Relaxed point defects in Li5TaO5 (C2/m)

Each is one defect in a periodic cell, named by the atoms that it adds and removes. Nearby atoms may have rearranged, and its site needn't be the most stable one. Unless it was free, the lattice is the bulk crystal's, which may come from another functional.

One interstitial H atom (HLi40O40Ta8, charge +1), loosely relaxed in r2SCAN:
89
Lattice="9.7087 0 0.0067 1.8552 7.9853 -5.4888 -1.8552 7.9853 5.4888" pbc="T T T"
Li 4.364 7.976 -4.65
O 9.68 7.968 -4.508
O 7.526 5.986 -3.69
O 2.659 7.974 -3.667
O 7.522 9.968 -3.691
Li 3.057 5.98 -3.5
Li 7.83 7.978 -3.489
Li 3.047 9.973 -3.501
Ta 10.573 7.98 -2.85
O 5.772 3.988 -2.724
O 0.941 6.001 -2.696
Ta 5.788 5.972 -2.735
O 5.812 7.977 -2.693
O 0.942 9.958 -2.724
Ta 5.782 9.981 -2.739
Li 3.675 3.974 -1.984
Li 8.523 5.966 -1.96
Li 3.726 7.976 -1.963
Li 8.516 9.994 -1.968
Li 3.669 11.983 -1.99
O 8.913 3.978 -1.787
O 4.051 5.988 -1.789
O 8.914 7.985 -1.773
O 4.047 9.97 -1.79
O 8.911 11.974 -1.791
O 6.717 1.975 -0.989
O 1.879 3.968 -1.001
O 6.725 5.97 -0.99
O 6.721 9.999 -0.992
O 1.872 11.985 -1.004
O 6.711 13.97 -0.998
Li 2.369 1.989 -0.856
O 1.948 7.985 -0.937
Li 7.092 7.979 -0.886
Li 2.373 13.964 -0.851
Li 7.225 3.99 -0.838
Li 2.394 5.922 -0.848
Li 2.392 10.026 -0.839
Li 7.233 11.969 -0.832
H 1.441 7.939 -0.113
Li 4.839 1.973 0.005
Li 0.013 3.972 -0.004
Li 4.866 5.954 0.007
Li 4.863 10.011 0.009
Li 0.013 11.987 -0.004
Li 4.841 13.975 0.001
Li 9.292 8.013 0.051
Li 7.323 2.026 0.833
Li 2.507 3.969 0.85
Li 2.501 11.986 0.845
Li 7.318 13.93 0.824
Li 7.336 5.966 0.856
Li 7.327 9.995 0.854
O 2.998 1.957 1.001
O 7.854 3.961 1.006
O 3.01 5.99 0.993
O 7.745 7.986 1.017
O 3.011 9.981 0.995
O 7.86 11.996 1.011
O 3.006 13.988 1.003
Li 2.787 7.989 1.067
O 0.774 7.975 1.605
O 0.818 3.973 1.785
O 5.672 5.959 1.803
O 5.673 9.999 1.806
O 0.82 11.987 1.788
Li 1.192 5.979 1.929
Li 1.194 9.98 1.937
Li 6.055 3.979 1.978
Li 6.021 7.98 1.98
Li 6.059 11.978 1.985
Ta -0.909 3.987 2.74
O 3.903 3.98 2.734
O 8.788 5.983 2.71
O 3.932 7.979 2.703
Ta 8.765 7.976 2.733
O -0.904 9.974 2.714
Ta -0.905 11.966 2.745
Ta 3.933 5.965 2.753
Ta 3.937 9.993 2.754
Li 6.665 5.969 3.513
Li 1.815 7.977 3.518
Li 6.665 9.984 3.519
O 2.182 6.005 3.679
O 7.061 7.979 3.707
O 2.185 9.95 3.683
O 0.016 7.973 4.45
Li 5.342 7.975 4.611
Li -1.784 7.972 5.447

One interstitial H atom (HLi40O40Ta8, atomic moments summing to 0.6 μB), loosely relaxed in r2SCAN:
89
Lattice="9.7087 0 0.0067 1.8552 7.9853 -5.4888 -1.8552 7.9853 5.4888" pbc="T T T"
Li 4.351 7.986 -4.638
O 9.7 7.987 -4.488
O 7.519 5.99 -3.689
O 2.667 7.988 -3.696
O 7.516 9.983 -3.69
Li 3.042 5.99 -3.509
Li 7.893 7.982 -3.504
Li 3.043 9.981 -3.508
O 5.779 3.994 -2.738
Ta 5.783 5.99 -2.738
O 10.636 5.99 -2.74
O 5.777 7.985 -2.739
Ta 10.633 7.993 -2.741
Ta 5.776 9.98 -2.74
O 10.632 9.98 -2.735
O 5.775 11.979 -2.738
Ta 10.631 11.969 -2.73
Li 3.657 3.996 -1.97
Li 3.658 7.983 -1.97
Li 8.51 9.984 -1.97
Li 3.66 11.984 -1.974
Li 8.518 5.99 -1.941
O 8.886 3.988 -1.786
O 4.035 5.99 -1.792
O 8.887 7.993 -1.787
O 4.036 9.982 -1.787
O 8.887 11.978 -1.781
O 6.708 1.997 -0.989
O 1.855 3.99 -0.996
O 6.702 5.99 -0.984
O 1.856 7.99 -0.995
O 6.707 9.983 -0.99
O 1.853 11.979 -0.99
O 6.706 13.976 -0.991
Li 2.354 1.995 -0.842
Li 7.204 3.993 -0.836
Li 2.33 5.99 -0.838
Li 7.205 7.987 -0.836
Li 2.354 9.984 -0.842
Li 7.203 11.98 -0.839
Li 2.355 13.975 -0.843
Li 9.704 0.005 0.009
Li 4.849 1.996 0.005
Li 9.704 3.966 0.009
Li 4.85 5.99 0.005
H 9.681 5.99 0.014
Li 9.705 8.014 0.009
Li 4.849 9.983 0.005
Li 9.703 11.976 0.009
Li 4.85 13.976 0.005
Li 2.493 3.993 0.847
Li 2.495 7.986 0.849
Li 2.495 11.979 0.85
Li 7.343 1.995 0.853
Li 7.368 5.99 0.85
Li 7.343 9.984 0.852
Li 7.344 13.975 0.854
O 2.99 1.999 1
O 7.842 3.989 1.008
O 2.996 5.988 0.997
O 7.843 7.99 1.007
O 2.99 9.983 1
O 7.844 11.978 1.001
O 2.991 13.974 1.001
O 0.811 3.988 1.797
O 5.662 5.99 1.803
O 0.811 7.991 1.798
O 5.662 9.981 1.798
O 0.811 11.977 1.792
Li 6.041 3.996 1.981
Li 1.18 5.99 1.951
Li 6.041 7.983 1.981
Li 1.188 9.984 1.981
Li 6.037 11.984 1.986
Ta 3.915 5.992 2.749
O 3.917 7.988 2.748
Ta 8.776 11.974 2.747
O 8.77 5.989 2.759
Ta 8.776 7.996 2.76
Ta 3.921 9.983 2.751
O 8.776 9.985 2.753
Li 6.656 5.99 3.52
Li 1.806 7.981 3.514
Li 6.655 9.98 3.519
O 2.18 5.99 3.7
O 7.033 7.988 3.706
O 2.18 9.983 3.702
O -0.002 7.986 4.499
Li 5.349 7.986 4.65

One interstitial H atom (HLi80O80Ta16, charge -1), relaxed in r2SCAN:
177
Lattice="5.9984 0 10.9843 9.7087 7.9853 0.0067 -9.7087 7.9853 -0.0067" pbc="T T T"
Li -0.01 3.997 0.004
Li -4.853 5.989 -0.004
Li 4.856 5.989 0.003
Li -0.01 7.981 0.004
Li -4.853 9.982 -0.004
Li 4.855 9.981 0.003
Li 2.492 3.992 0.845
Li 7.345 5.989 0.85
Li -7.206 7.976 0.835
Li 2.492 7.985 0.845
Li -2.353 9.979 0.845
Li 2.502 11.987 0.842
Li -2.353 5.989 0.857
Li 7.356 9.984 0.852
O -1.851 3.99 0.986
O -6.694 5.989 0.995
O 2.996 5.989 0.996
O -1.851 7.988 0.986
O 7.847 7.975 1.003
O -6.709 9.979 0.99
O 3 9.984 0.997
O -1.861 11.988 0.996
O 0.818 3.983 1.778
O -4.024 5.989 1.795
O 5.661 5.989 1.799
O 0.818 7.995 1.778
O 10.531 7.972 1.8
O -4.038 9.992 1.787
O 5.67 9.97 1.793
O 0.822 11.991 1.793
Li 1.191 1.993 1.974
Li -3.645 4.004 1.981
Li 1.171 5.989 1.981
Li -3.645 7.974 1.981
Li 6.046 7.979 1.982
Li 1.191 9.984 1.974
Li -3.663 11.983 1.975
Li 1.22 13.974 1.978
O -0.913 1.985 2.713
Ta -0.925 3.988 2.747
O 3.92 3.992 2.748
Ta -5.742 5.989 2.747
O -0.905 5.989 2.732
O -5.763 7.987 2.743
Ta -0.925 7.989 2.747
O 3.92 7.985 2.748
Ta 8.788 7.984 2.746
Ta -5.778 9.979 2.74
O -0.913 9.993 2.713
Ta 3.931 9.984 2.746
Ta -0.921 11.979 2.739
O 3.945 11.976 2.749
Ta 3.911 5.989 2.753
O 8.781 5.989 2.75
Li 1.798 3.995 3.51
Li 6.659 5.989 3.516
Li 1.798 7.983 3.51
Li 11.528 7.975 3.52
Li -3.038 9.986 3.516
Li 6.67 9.977 3.523
Li 1.819 11.988 3.514
O 2.191 1.982 3.696
O -2.663 3.942 3.67
Li -2.916 5.989 3.741
O 2.171 5.989 3.691
O -2.663 8.036 3.67
O 7.044 7.982 3.703
O 2.191 9.995 3.696
O -2.665 11.981 3.696
O 2.205 13.974 3.699
O 4.857 2.008 4.497
O 0.036 3.951 4.464
O 4.851 5.989 4.497
O 0.036 8.027 4.464
O 9.715 7.981 4.499
O 4.857 9.969 4.497
O 0.006 11.982 4.492
O 4.862 13.974 4.508
Li 0.506 1.991 4.642
Li 0.506 9.987 4.642
Li 0.525 13.974 4.645
Li 5.359 3.996 4.65
Li 0.341 5.989 4.668
Li -4.329 8 4.654
Li 5.359 7.982 4.65
Li 5.379 11.963 4.661
Li 3 1.996 5.492
Li -1.854 4.206 5.488
H -1.856 5.989 5.489
Li 2.948 5.989 5.494
Li -1.854 7.772 5.488
Li 7.855 7.988 5.495
Li 3 9.981 5.492
Li -1.854 11.975 5.488
Li 3.053 13.974 5.49
Li 5.494 2.001 6.342
Li 0.622 3.977 6.322
Li 5.476 5.989 6.339
Li 0.622 8 6.323
Li 10.35 7.982 6.34
Li 5.494 9.976 6.342
Li 0.641 11.981 6.333
Li 5.664 13.974 6.314
O 1.144 1.984 6.486
O 5.994 3.996 6.491
O 1.139 5.989 6.475
O -3.744 8.027 6.512
O 5.995 7.982 6.491
O 1.144 9.994 6.486
O 5.964 11.936 6.519
O 1.149 13.974 6.487
Li -0.792 5.989 7.235
O 3.81 2.01 7.288
O 8.665 3.996 7.288
O 3.796 5.989 7.284
O -1.045 8.036 7.307
O 8.665 7.982 7.288
O 3.81 9.967 7.288
O 8.664 11.927 7.314
O 3.83 13.974 7.292
Li 4.181 4.003 7.47
Li 9.051 5.989 7.475
Li -5.506 7.983 7.466
Li 4.181 7.975 7.47
Li -0.67 9.986 7.461
Li 9.039 9.977 7.468
Li 4.203 11.98 7.473
Ta 2.07 1.998 8.237
O 2.055 3.99 8.235
Ta 6.922 3.994 8.245
Ta 2.034 5.989 8.229
O 6.928 5.989 8.24
Ta -2.783 7.99 8.229
O 2.055 7.987 8.234
Ta 6.922 7.984 8.245
O 11.789 7.985 8.242
Ta 2.07 9.979 8.237
O 2.081 11.978 8.236
Ta 6.925 11.973 8.236
Ta 2.09 13.974 8.23
O 6.914 2.008 8.271
O 6.914 9.97 8.271
O 6.905 13.974 8.25
Li 4.81 1.999 9.009
Li 9.664 3.998 9.008
Li 4.78 5.989 9.005
Li -0.063 7.973 8.995
Li 9.664 7.979 9.008
Li 4.81 9.979 9.009
Li 9.646 11.99 9.002
Li 4.83 13.974 9.002
O 5.179 4.006 9.19
O 0.317 5.989 9.182
O 10.049 5.989 9.191
O -4.526 7.995 9.198
O 5.179 7.972 9.19
O 0.33 9.993 9.19
O 10.039 9.97 9.196
O 5.183 11.968 9.205
O 7.862 4.003 9.988
O 2.986 5.989 9.981
O 12.714 5.989 9.994
O -1.857 7.987 9.991
O 7.862 7.975 9.988
O 3.001 9.979 9.986
O 12.71 9.984 9.993
O 7.852 11.976 9.997
Li 3.498 4.002 10.141
Li -1.355 5.989 10.12
Li 8.364 5.989 10.141
Li 3.499 7.976 10.141
Li 13.218 7.985 10.146
Li -1.355 9.979 10.131
Li 8.354 9.984 10.138
Li 3.509 11.978 10.139
Li -3.698 7.981 10.972
Li 6.011 11.982 10.979

Zr in place of one Ta atom (Li40O40Ta7Zr, charge -1), relaxed in r2SCAN:
88
Lattice="9.7087 0 0.0067 1.8552 7.9853 -5.4888 -1.8552 7.9853 5.4888" pbc="T T T"
Li 11.534 7.985 -5.466
Li 4.362 7.984 -4.663
O 9.644 7.986 -4.562
O 7.525 5.969 -3.688
O 2.737 7.986 -3.749
O 7.526 9.998 -3.688
Li 3.041 6.006 -3.529
Li 7.926 7.984 -3.501
Li 3.044 9.961 -3.529
O 10.63 5.918 -2.749
Ta 5.783 5.988 -2.745
O 5.783 7.984 -2.747
Zr 10.636 7.983 -2.742
Ta 5.784 9.979 -2.744
O 10.63 10.05 -2.739
Li 3.653 3.99 -1.984
Li 8.527 6.007 -1.964
Li 3.639 7.984 -1.99
Li 8.528 9.96 -1.963
Li 3.654 11.978 -1.984
O 8.892 3.964 -1.782
O 4.041 5.971 -1.802
O 4.04 9.996 -1.802
O 8.891 12.005 -1.782
O 8.828 7.982 -1.74
O 6.705 2.014 -0.998
O 1.864 3.964 -0.996
O 6.692 5.978 -0.986
O 6.693 9.988 -0.987
O 1.865 12.005 -0.997
O 6.706 13.955 -0.997
O 1.922 7.982 -0.928
Li 2.36 1.988 -0.849
Li 7.217 3.993 -0.837
Li 2.357 6.015 -0.846
Li 7.205 7.983 -0.825
Li 2.355 9.952 -0.848
Li 7.216 11.975 -0.837
Li 2.359 13.98 -0.848
Li 4.864 2.001 0.003
Li 0 3.992 -0.004
Li 4.85 5.982 -0.004
Li 0.029 7.982 -0.022
Li 4.848 9.984 -0.004
Li 9.708 11.976 0.003
Li 4.863 13.967 0.004
Li 2.494 3.99 0.836
Li 7.352 5.995 0.849
Li 7.351 9.972 0.847
Li 2.494 11.977 0.837
Li 7.358 1.971 0.85
Li 2.506 7.984 0.855
Li 7.359 14 0.851
O 3.018 2.006 0.987
O 7.846 4.022 0.996
O 3.005 5.968 0.999
O 7.831 7.983 1.013
O 3.004 9.997 0.997
O 7.845 11.943 0.995
O 3.017 13.962 0.987
O 0.818 4.015 1.783
O 5.669 5.995 1.795
O 0.818 7.983 1.792
O 5.668 9.972 1.794
O 0.818 11.952 1.783
Li 6.057 3.995 1.984
Li 1.19 5.993 1.969
Li 6.053 7.984 1.983
Li 1.19 9.974 1.968
Li 6.056 11.973 1.984
Ta -0.927 3.994 2.741
O 3.928 3.992 2.746
O -0.925 6.003 2.741
Ta 3.928 5.981 2.746
Ta -0.926 7.982 2.741
O 3.926 7.984 2.746
O -0.924 9.964 2.742
Ta 3.927 9.987 2.744
O 3.928 11.975 2.743
Ta 8.781 11.975 2.747
Li 6.665 5.994 3.522
Li 1.804 7.984 3.506
Li 6.664 9.974 3.521
O 2.186 5.994 3.695
O 7.038 7.985 3.697
O 2.187 9.975 3.694
O 0.026 7.984 4.476
Li 5.348 7.985 4.635

Zr in place of one Ta atom (Li40O40Ta7Zr, charge +1), loosely relaxed in r2SCAN:
88
Lattice="9.7087 0 0.0067 1.8552 7.9853 -5.4888 -1.8552 7.9853 5.4888" pbc="T T T"
Li 4.331 7.958 -4.686
O 9.621 7.919 -4.596
O 7.502 5.923 -3.69
O 2.692 7.993 -3.677
O 7.544 9.956 -3.682
Li 3.057 6.002 -3.457
Li 7.803 7.923 -3.482
Li 3.095 9.921 -3.489
Zr 10.505 7.849 -2.854
Ta 0.971 3.984 -2.689
Ta 5.789 5.949 -2.723
Ta 5.821 9.972 -2.74
O 5.837 7.959 -2.636
O 0.856 9.958 -2.477
O 1.139 5.926 -2.378
Li 3.882 7.989 -2.119
Li 3.711 3.893 -1.991
Li 3.722 12.013 -2.035
Li 8.468 5.928 -1.877
Li 8.533 9.946 -1.929
O 4.042 6.024 -1.77
O 8.742 7.84 -1.807
O 4.081 9.955 -1.772
O 8.933 12.044 -1.759
O 8.93 3.955 -1.748
O 1.135 9.284 -1.151
O 6.718 1.978 -1.004
O 1.929 3.813 -0.955
O 6.697 5.866 -0.963
O 6.746 10.064 -0.988
O 1.923 12.081 -0.995
O 6.67 13.927 -1.048
Li 7.111 7.957 -0.885
Li 2.405 1.928 -0.832
Li 7.261 3.926 -0.772
Li 2.415 5.686 -0.844
Li 7.275 11.992 -0.799
Li 2.411 14 -0.824
Li 2.573 10.292 -0.731
Li 4.84 1.933 -0.002
Li 0.036 3.846 0.038
Li 4.874 5.954 -0.012
Li 9.452 8.174 -0.05
Li 4.94 9.993 0.008
Li 0.038 11.979 0.031
Li 4.822 13.962 -0.017
Li 7.235 13.948 0.744
Li 7.281 1.909 0.785
Li 7.349 6.042 0.849
Li 2.53 3.873 0.894
O 2.966 6.04 0.943
Li 7.362 10.005 0.866
Li 2.526 12.052 0.918
O 3.037 1.888 1.01
O 7.771 8.014 0.972
O 3.039 9.945 0.991
O 3.008 14.01 1.011
O 7.917 3.757 1.072
Li 2.613 8.003 1.056
O 7.897 12.09 1.058
O 0.784 7.997 1.675
O 0.826 3.912 1.817
O 5.669 5.933 1.776
O 5.69 10.025 1.806
O 0.837 11.968 1.812
Li 1.184 6.007 1.885
Li 1.208 9.973 1.89
Li 6.101 3.946 1.978
Li 6.019 7.988 1.958
Li 6.106 11.98 1.996
O 3.847 3.979 2.637
O 8.777 6.006 2.573
Ta 3.917 5.973 2.697
O 3.977 7.973 2.671
Ta 8.769 8.026 2.69
Ta 3.941 9.976 2.744
O 8.762 9.97 2.682
O 3.816 11.955 2.728
Ta -0.896 4.114 2.78
Li 6.621 5.991 3.51
Li 1.776 7.964 3.491
Li 6.67 9.974 3.515
O 2.181 6.013 3.643
O 7.045 7.957 3.659
O 2.198 9.895 3.673
O -0.011 7.945 4.428
Li 5.328 7.958 4.56
Li -1.816 7.954 5.436

Zr in place of one Ta atom (Li40O40Ta7Zr, charge +3), loosely relaxed in r2SCAN:
88
Lattice="9.7087 0 0.0067 1.8552 7.9853 -5.4888 -1.8552 7.9853 5.4888" pbc="T T T"
Li 4.595 7.997 -4.711
O 9.551 7.89 -4.553
O 1.965 9.226 -3.914
O 7.491 5.945 -3.689
O 7.554 9.947 -3.665
Li 3.321 10.336 -3.567
Li 3.078 5.689 -3.536
Li 7.811 7.938 -3.525
O 1.222 5.927 -3.005
O 1.047 9.951 -3.016
Ta 5.731 5.946 -2.759
O 5.736 7.965 -2.817
Zr 10.488 7.836 -2.655
Ta 5.821 9.958 -2.734
O 5.792 11.954 -2.72
Li 3.677 3.906 -1.967
Li 8.346 5.94 -1.9
Li 8.429 9.909 -1.901
Li 3.695 12.019 -1.924
O 8.933 4.081 -1.812
O 4.012 5.986 -1.817
Li 3.773 7.989 -1.761
O 4.062 9.968 -1.814
O 8.985 11.77 -1.813
O 8.787 7.92 -1.703
O 6.726 2.051 -0.988
O 1.872 4.016 -1.016
O 6.635 5.976 -0.993
O 1.946 7.982 -1.015
O 6.698 9.928 -0.975
O 1.896 11.882 -1.029
O 6.747 13.892 -0.991
Li 2.389 5.978 -0.852
Li 2.337 2.013 -0.832
Li 7.238 3.983 -0.82
Li 7.14 7.944 -0.764
Li 2.415 9.948 -0.838
Li 7.262 11.918 -0.84
Li 2.326 13.985 -0.834
Li 9.495 0.151 -0.06
Li 4.884 2.025 0.005
Li 0.04 4.005 -0.017
Li 4.858 5.943 0.011
Li 4.871 9.979 0.021
Li 0.053 11.833 -0.017
Li 4.888 13.929 -0.009
Li 9.614 7.957 0.104
Li 7.359 1.947 0.834
Li 2.552 4.083 0.79
Li 7.317 5.998 0.843
Li 2.528 11.871 0.835
Li 7.363 13.92 0.823
Li 2.482 7.96 0.852
Li 7.348 9.959 0.869
O 3.055 2.035 0.983
O 7.889 4.044 0.998
O 3.032 6 1.001
O 3.031 9.896 0.998
O 7.862 11.907 0.988
O 2.91 13.977 0.995
O 7.842 7.958 1.056
O 0.855 4.112 1.796
O 5.687 5.947 1.821
O 0.781 7.954 1.844
O 5.675 9.99 1.812
O 0.85 11.801 1.778
Li 6.069 11.963 1.95
Li 6.099 3.948 1.973
Li 1.256 6.032 1.978
Li 6.031 7.973 1.996
Li 1.227 9.912 1.974
Ta -0.883 4.135 2.714
Ta -0.9 11.964 2.707
O 3.857 11.953 2.694
Ta 3.951 5.966 2.751
Ta -0.953 8.038 2.818
O 4.001 7.96 2.82
Ta 3.941 9.951 2.757
O 8.752 9.985 2.818
O 8.729 6.015 2.9
Li 1.817 7.97 3.55
Li 6.667 10.015 3.523
Li 6.673 6.011 3.553
O 2.208 6.004 3.72
O 6.986 8 3.691
O 2.2 9.925 3.713
O -0.073 8.005 4.599
Li 5.275 7.971 4.587

Zr in place of one Ta atom (Li40O40Ta7Zr, charge +2, atomic moments summing to 0.9 μB), loosely relaxed in r2SCAN:
88
Lattice="9.7087 0 0.0067 1.8552 7.9853 -5.4888 -1.8552 7.9853 5.4888" pbc="T T T"
Li 4.382 7.957 -4.708
O 9.633 7.908 -4.599
O 2.73 7.98 -3.702
O 7.545 9.953 -3.666
O 7.562 5.98 -3.648
Li 3.107 5.963 -3.469
Li 7.783 7.97 -3.523
Li 3.141 9.936 -3.522
Zr 10.598 7.843 -2.936
Ta 0.973 3.98 -2.697
Ta 5.821 5.953 -2.713
Ta 5.815 9.982 -2.732
O 5.863 7.965 -2.627
O 0.882 9.945 -2.514
O 1.11 5.952 -2.369
Li 3.939 7.972 -2.124
Li 3.722 3.897 -1.987
Li 3.705 11.998 -2.021
Li 8.512 5.868 -1.85
Li 8.496 10.031 -1.905
O 4.063 6.025 -1.773
O 8.775 7.883 -1.752
O 4.054 9.916 -1.783
O 8.927 12.021 -1.765
O 8.933 3.949 -1.748
O 0.867 9.297 -1.2
O 6.708 1.969 -1.01
O 1.929 3.823 -0.961
O 6.742 5.894 -0.96
O 6.732 10.066 -0.979
O 1.903 12.059 -0.997
O 6.661 13.932 -1.038
Li 2.414 1.94 -0.831
Li 7.257 3.925 -0.778
Li 2.421 5.688 -0.846
Li 7.062 7.995 -0.838
Li 2.506 10.247 -0.756
Li 7.258 11.996 -0.794
Li 2.422 13.988 -0.819
Li 4.839 1.945 -0.005
Li 0.035 3.839 0.035
Li 4.871 5.961 0
Li 4.908 9.992 0.009
Li 0.034 11.983 0.032
Li 4.841 13.971 -0.026
Li 9.422 8.083 0.064
Li 7.244 13.932 0.739
Li 7.268 1.939 0.774
Li 2.533 3.888 0.89
O 2.96 6.029 0.941
Li 7.346 6.023 0.867
Li 7.357 10.015 0.873
Li 2.542 12.032 0.904
O 3.043 1.888 1.007
O 7.762 8.009 0.985
O 3.018 9.947 0.979
O 3.055 14.009 1.011
O 7.901 3.776 1.065
Li 2.62 7.994 1.077
O 7.898 12.093 1.059
O 0.779 7.996 1.676
O 0.814 3.882 1.819
O 5.661 5.929 1.781
O 5.684 10.01 1.803
O 0.843 11.987 1.817
Li 1.184 6.009 1.888
Li 1.211 9.981 1.899
Li 6.088 3.954 1.97
Li 6.014 7.978 1.958
Li 6.104 11.973 2
O 3.835 3.971 2.649
O 8.779 6.012 2.577
Ta 3.908 5.961 2.701
O 3.961 7.967 2.674
Ta 8.764 8.032 2.703
Ta 3.942 9.968 2.738
O 8.764 9.979 2.681
O 3.864 11.963 2.724
Ta -0.909 4.141 2.765
Li 6.6 5.987 3.516
Li 1.782 7.969 3.492
Li 6.66 9.972 3.516
O 2.171 6.008 3.64
O 7.045 7.953 3.665
O 2.197 9.914 3.668
O -0.005 7.948 4.431
Li 5.318 7.954 4.549
Li -1.772 7.952 5.383
